Relaxed structures: Pm-3m ScPt(110) on Cmcm HfGe2(021)

6 cells of ScPt(110) on 3 of HfGe2(021), with [001] along [31-2]; the film is strained by +3.9% and −0.3% in the plane and −1.6% along its normal. The learned potential PET-MAD placed the film on the substrate, for up to three pairs of terminations. DFT then relaxed up to 6 Å on each side of the interface, with the rest of the substrate held and the rest of the film rigid, and the same atoms of each slab alone.

The interface (48 Ge, 24 Hf, 30 Pt and 30 Sc atoms), relaxed in r2SCAN+rVV10:
132
Lattice="5.6696 8.3498 0 -5.6696 8.3498 0 0 0 38.4" pbc="T T F"
Ge -1.886 5.053 7.571
Ge 1.893 5.053 7.571
Ge 0.003 13.403 7.571
Ge -3.775 9.561 7.829
Ge 0.004 9.561 7.829
Ge 3.784 9.561 7.829
Hf -3.779 6.831 8.758
Hf 0 6.831 8.758
Hf 3.78 6.831 8.758
Hf -0.001 3.294 8.932
Hf -1.891 11.644 8.932
Hf 1.888 11.644 8.932
Ge 0.003 0.497 9.451
Ge -1.887 8.847 9.451
Ge 1.893 8.847 9.451
Ge -1.891 5.274 10.055
Ge 1.889 5.274 10.055
Ge -0.001 13.624 10.055
Ge -1.891 2.855 10.869
Ge 1.888 2.855 10.869
Ge -0.001 11.205 10.869
Ge -3.779 7.943 11.319
Ge 0 7.943 11.319
Ge 3.78 7.943 11.319
Hf -0.001 5.174 12.052
Hf -1.891 13.524 12.052
Hf 1.889 13.524 12.052
Hf -0.002 1.496 12.302
Hf -1.891 9.846 12.302
Hf 1.888 9.846 12.302
Ge -1.89 7.091 12.982
Ge 1.89 7.091 12.982
Ge 0 15.441 12.982
Ge -1.89 3.712 13.38
Ge 1.89 3.712 13.38
Ge 0 12.062 13.38
Ge -3.78 9.644 14.258
Ge 0 9.644 14.258
Ge 3.78 9.644 14.258
Ge -3.78 6.265 14.655
Ge 0 6.265 14.655
Ge 3.78 6.265 14.655
Hf 0.002 3.502 15.343
Hf -1.861 11.865 15.362
Hf 1.861 11.875 15.363
Hf -1.902 8.183 15.61
Hf 1.889 8.196 15.611
Hf 0.009 16.557 15.604
Ge -1.914 5.415 16.33
Ge 1.906 5.418 16.322
Ge 0.019 13.797 16.402
Ge -3.705 10.38 16.692
Ge 3.717 10.433 16.717
Ge 0.003 10.401 16.765
Ge 0.003 7.937 17.519
Ge -3.813 7.968 17.644
Ge 3.78 7.987 17.556
Ge 0.001 4.584 18.003
Ge -1.899 12.903 18.112
Ge 1.876 12.915 18.244
Hf 0.034 1.77 18.477
Hf -1.854 10.069 18.743
Hf 1.841 10.169 18.768
Hf -1.892 6.503 18.886
Hf 1.924 6.539 18.917
Hf -0.086 14.915 19.104
Ge 1.825 3.624 19.579
Ge -0.124 12.082 19.74
Ge -1.623 3.618 19.797
Ge 3.795 8.684 19.942
Ge 0.039 8.282 19.975
Ge -3.803 8.687 20.168
Sc 2 12.89 21.484
Sc 0.053 2.045 21.631
Pt -4.612 6.964 21.741
Pt -2.758 10.6 21.688
Sc -1.831 7.63 21.83
Pt 2.803 10.138 21.844
Sc 0.041 10.286 21.819
Sc 1.98 4.834 21.929
Pt -1.026 5.008 21.856
Pt 1.184 7.393 22.016
Pt -0.875 13.081 21.964
Sc 4.001 7.382 22.158
Pt 1.027 3.294 24.011
Sc -1.806 3.423 23.967
Sc -3.768 8.878 23.969
Pt 4.822 9.243 23.997
Pt 1.115 11.599 24.004
Sc 0.102 6.125 24.113
Pt -2.739 6.188 24.056
Pt -0.86 8.855 24.113
Sc 2.018 8.887 24.112
Sc -1.796 11.564 24.087
Sc 0.2 14.294 24.137
Pt 3.001 5.899 24.189
Sc 0.141 1.873 26.321
Pt -0.804 4.656 26.321
Sc 2.031 4.656 26.321
Pt -4.584 7.439 26.321
Sc -1.749 7.439 26.321
Pt 1.086 7.439 26.321
Sc 3.921 7.439 26.321
Pt -2.694 10.223 26.321
Sc 0.141 10.223 26.321
Pt 2.976 10.223 26.321
Pt -0.804 13.006 26.321
Sc 2.031 13.006 26.321
Sc -1.747 3.262 28.576
Pt 1.088 3.261 28.611
Pt -2.691 6.045 28.611
Sc 0.143 6.046 28.576
Pt 2.978 6.045 28.611
Sc -3.637 8.829 28.576
Pt -0.802 8.828 28.611
Sc 2.033 8.829 28.576
Pt 4.868 8.828 28.611
Sc -1.747 11.612 28.576
Pt 1.088 11.611 28.611
Sc 0.143 14.395 28.576
Pt -0.804 4.654 30.625
Pt -4.584 7.437 30.625
Pt 1.086 7.437 30.625
Pt -2.694 10.22 30.625
Pt 2.976 10.22 30.625
Pt -0.804 13.003 30.625
Sc 0.14 1.875 30.864
Sc 2.03 4.658 30.864
Sc -1.75 7.442 30.864
Sc 3.92 7.442 30.864
Sc 0.14 10.225 30.864
Sc 2.03 13.008 30.864

The strained slab of Pm-3m ScPt(110) alone (30 Pt and 30 Sc atoms), relaxed in r2SCAN+rVV10:
60
Lattice="5.6696 8.3498 0 -5.6696 8.3498 0 0 0 22.4" pbc="T T F"
Sc 0.103 1.868 6.686
Sc 1.992 4.652 6.683
Sc -1.788 7.435 6.684
Sc 3.884 7.434 6.683
Sc 0.103 10.217 6.683
Sc 1.994 12.999 6.686
Pt -0.842 4.648 6.915
Pt -4.622 7.432 6.915
Pt 1.049 7.429 6.913
Pt -2.732 10.216 6.914
Pt 2.939 10.213 6.915
Pt -0.84 12.995 6.914
Pt 1.048 3.265 8.943
Pt -2.731 6.046 8.943
Pt 2.939 6.042 8.943
Pt -0.843 8.826 8.943
Pt 4.826 8.818 8.945
Pt 1.047 11.602 8.945
Sc -1.788 3.258 8.976
Sc 0.102 6.043 8.974
Sc -3.679 8.826 8.975
Sc 1.991 8.823 8.974
Sc -1.788 11.608 8.974
Sc 0.102 14.39 8.974
Sc 0.101 1.868 11.203
Pt -0.844 4.651 11.203
Sc 1.991 4.651 11.203
Pt -4.624 7.434 11.203
Sc -1.789 7.434 11.203
Pt 1.046 7.434 11.203
Sc 3.881 7.434 11.203
Pt -2.734 10.217 11.203
Sc 0.101 10.217 11.203
Pt 2.936 10.217 11.203
Pt -0.844 13.001 11.203
Sc 1.991 13.001 11.203
Sc -1.787 3.257 13.458
Pt 1.048 3.256 13.493
Pt -2.731 6.04 13.493
Sc 0.103 6.04 13.458
Pt 2.938 6.04 13.493
Sc -3.677 8.824 13.458
Pt -0.842 8.823 13.493
Sc 1.993 8.824 13.458
Pt 4.828 8.823 13.493
Sc -1.787 11.607 13.458
Pt 1.048 11.606 13.493
Sc 0.103 14.39 13.458
Pt -0.844 4.648 15.508
Pt -4.624 7.432 15.508
Pt 1.046 7.432 15.508
Pt -2.734 10.215 15.508
Pt 2.936 10.215 15.508
Pt -0.844 12.998 15.508
Sc 0.1 1.87 15.746
Sc 1.99 4.653 15.746
Sc -1.79 7.436 15.746
Sc 3.88 7.436 15.746
Sc 0.1 10.22 15.746
Sc 1.99 13.003 15.746
